Relaxed structures: RbGaCr2O8

In RbGaCr2O8, one Rb atom in 4 was replaced by K, Ca or Sr. All runs used one cell of 48 atoms, in which the atoms and the lattice relaxed.

RbGaCr2O8 (C2/m), relaxed in r2SCAN:
{"group": "C2/m", "cell": {"a": 8.587, "b": 5.442, "c": 8.037, "beta": 95.88}, "sites": [["Cr", "4i", 0.123, 0.5, 0.3051], ["Ga", "2c", 0, 0, 0.5], ["O", "4i", 0.1772, 0.5, 0.1208], ["O", "4i", 0.2278, 0, 0.5518], ["O", "8j", 0.016, 0.2491, 0.327], ["Rb", "2a", 0, 0, 0]]}

RbGaCr2O8 (C2/m), relaxed in PBEsol:
{"group": "C2/m", "cell": {"a": 8.672, "b": 5.435, "c": 8.012, "beta": 95.07}, "sites": [["Cr", "4i", 0.1265, 0.5, 0.3035], ["Ga", "2c", 0, 0, 0.5], ["O", "4i", 0.1802, 0.5, 0.1173], ["O", "4i", 0.2254, 0, 0.5554], ["O", "8j", 0.0204, 0.2483, 0.3265], ["Rb", "2a", 0, 0, 0]]}

K substituting for Rb in RbGaCr2O8 (C2/m), 1 in 4, relaxed in r2SCAN:
{"group": "C2/m", "cell": {"a": 15.903, "b": 10.885, "c": 11.104, "beta": 129.77}, "sites": [["Cr", "4i", 0.1592, 0, 0.6231], ["Cr", "4i", 0.1611, 0.5, 0.6257], ["Cr", "8j", 0.0898, 0.2507, 0.8775], ["Ga", "4h", 0, 0.2503, 0.5], ["Ga", "4i", 0.2473, 0, 0.9981], ["K", "2a", 0, 0, 0], ["O", "4i", 0.16, 0, 0.7708], ["O", "4i", 0.1624, 0.5, 0.7738], ["O", "4i", 0.2179, 0, 0.3176], ["O", "4i", 0.2201, 0.5, 0.321], ["O", "8j", 0.0305, 0.255, 0.177], ["O", "8j", 0.0872, 0.2499, 0.7282], ["O", "8j", 0.095, 0.1255, 0.5158], ["O", "8j", 0.0963, 0.3747, 0.5182], ["O", "8j", 0.1511, 0.1232, 0.9825], ["O", "8j", 0.1579, 0.3744, 0.9865], ["Rb", "2b", 0, 0.5, 0], ["Rb", "4f", 0.25, 0.25, 0.5]]}

K substituting for Rb in RbGaCr2O8 (C2/m), 1 in 4, relaxed in PBEsol:
{"group": "C2/m", "cell": {"a": 15.868, "b": 10.872, "c": 11.24, "beta": 129.86}, "sites": [["Cr", "4i", 0.1614, 0, 0.6265], ["Cr", "4i", 0.1638, 0.5, 0.6293], ["Cr", "8j", 0.0873, 0.2512, 0.8738], ["Ga", "4h", 0, 0.2504, 0.5], ["Ga", "4i", 0.2466, 0, 0.9976], ["K", "2a", 0, 0, 0], ["O", "4i", 0.1623, 0, 0.7726], ["O", "4i", 0.1658, 0.5, 0.7765], ["O", "4i", 0.2146, 0, 0.3148], ["O", "4i", 0.217, 0.5, 0.3175], ["O", "8j", 0.0336, 0.2566, 0.1803], ["O", "8j", 0.0844, 0.2502, 0.7258], ["O", "8j", 0.0973, 0.1259, 0.5199], ["O", "8j", 0.0988, 0.3743, 0.5226], ["O", "8j", 0.1479, 0.1229, 0.9776], ["O", "8j", 0.1562, 0.3748, 0.9826], ["Rb", "2b", 0, 0.5, 0], ["Rb", "4f", 0.25, 0.25, 0.5]]}

Ca substituting for Rb in RbGaCr2O8 (C2/m), 1 in 4, spin-polarized, relaxed in r2SCAN:
{"group": "C2/m", "cell": {"a": 15.149, "b": 10.917, "c": 11.235, "beta": 129.93}, "sites": [["Ca", "2a", 0, 0, 0], ["Cr", "4i", 0.1626, 0, 0.6315], ["Cr", "4i", 0.1784, 0.5, 0.6518], ["Cr", "8j", 0.0806, 0.2543, 0.8741], ["Ga", "4h", 0, 0.2559, 0.5], ["Ga", "4i", 0.2356, 0, 0.9907], ["O", "4i", 0.155, 0, 0.7706], ["O", "4i", 0.1676, 0.5, 0.7889], ["O", "4i", 0.185, 0, 0.2661], ["O", "4i", 0.2088, 0.5, 0.3062], ["O", "8j", 0.0441, 0.2778, 0.1795], ["O", "8j", 0.0763, 0.25, 0.7256], ["O", "8j", 0.0995, 0.1258, 0.5249], ["O", "8j", 0.1108, 0.3754, 0.5408], ["O", "8j", 0.1247, 0.1174, 0.9672], ["O", "8j", 0.1673, 0.3669, 0.9921], ["Rb", "2b", 0, 0.5, 0], ["Rb", "4f", 0.25, 0.25, 0.5]]}

Ca substituting for Rb in RbGaCr2O8 (C2/m), 1 in 4, spin-polarized, relaxed in PBEsol:
{"group": "C2/m", "cell": {"a": 15.1, "b": 10.912, "c": 11.291, "beta": 129.96}, "sites": [["Ca", "2a", 0, 0, 0], ["Cr", "4i", 0.1639, 0, 0.6327], ["Cr", "4i", 0.1796, 0.5, 0.6541], ["Cr", "8j", 0.0795, 0.2548, 0.8725], ["Ga", "4h", 0, 0.2547, 0.5], ["Ga", "4i", 0.2341, 0, 0.9889], ["O", "4i", 0.1549, 0, 0.7701], ["O", "4i", 0.1675, 0.5, 0.7887], ["O", "4i", 0.1833, 0, 0.2632], ["O", "4i", 0.2064, 0.5, 0.3032], ["O", "8j", 0.0461, 0.2798, 0.182], ["O", "8j", 0.0749, 0.2499, 0.7241], ["O", "8j", 0.1011, 0.1262, 0.5259], ["O", "8j", 0.1127, 0.3754, 0.5438], ["O", "8j", 0.1226, 0.1172, 0.9655], ["O", "8j", 0.167, 0.3673, 0.9906], ["Rb", "2b", 0, 0.5, 0], ["Rb", "4f", 0.25, 0.25, 0.5]]}

Sr substituting for Rb in RbGaCr2O8 (C2/m), 1 in 4, spin-polarized, relaxed in r2SCAN:
{"group": "C2/m", "cell": {"a": 15.446, "b": 10.9, "c": 11.136, "beta": 129.69}, "sites": [["Cr", "4i", 0.1626, 0, 0.6293], ["Cr", "4i", 0.17, 0.5, 0.6403], ["Cr", "8j", 0.0839, 0.2496, 0.8775], ["Ga", "4h", 0, 0.2541, 0.5], ["Ga", "4i", 0.2472, 0, 0.9989], ["O", "4i", 0.16, 0.5, 0.7794], ["O", "4i", 0.1607, 0, 0.7747], ["O", "4i", 0.1982, 0, 0.2826], ["O", "4i", 0.2128, 0.5, 0.3136], ["O", "8j", 0.0394, 0.256, 0.1737], ["O", "8j", 0.0795, 0.2481, 0.7277], ["O", "8j", 0.0982, 0.1255, 0.5226], ["O", "8j", 0.1044, 0.3746, 0.5302], ["O", "8j", 0.1416, 0.1186, 0.9797], ["O", "8j", 0.1583, 0.3703, 0.9882], ["Rb", "2b", 0, 0.5, 0], ["Rb", "4f", 0.25, 0.25, 0.5], ["Sr", "2a", 0, 0, 0]]}

Sr substituting for Rb in RbGaCr2O8 (C2/m), 1 in 4, spin-polarized, relaxed in PBEsol:
{"group": "C2/m", "cell": {"a": 15.368, "b": 10.896, "c": 11.216, "beta": 129.71}, "sites": [["Cr", "4i", 0.1643, 0, 0.6307], ["Cr", "4i", 0.1719, 0.5, 0.6438], ["Cr", "8j", 0.0819, 0.2505, 0.875], ["Ga", "4h", 0, 0.2527, 0.5], ["Ga", "4i", 0.2448, 0, 0.996], ["O", "4i", 0.1608, 0, 0.7737], ["O", "4i", 0.1614, 0.5, 0.7805], ["O", "4i", 0.1955, 0, 0.2792], ["O", "4i", 0.2097, 0.5, 0.3106], ["O", "8j", 0.0424, 0.2597, 0.1769], ["O", "8j", 0.0773, 0.2486, 0.7253], ["O", "8j", 0.1001, 0.126, 0.5241], ["O", "8j", 0.1069, 0.3748, 0.5344], ["O", "8j", 0.1379, 0.1181, 0.9759], ["O", "8j", 0.1582, 0.3706, 0.9865], ["Rb", "2b", 0, 0.5, 0], ["Rb", "4f", 0.25, 0.25, 0.5], ["Sr", "2a", 0, 0, 0]]}
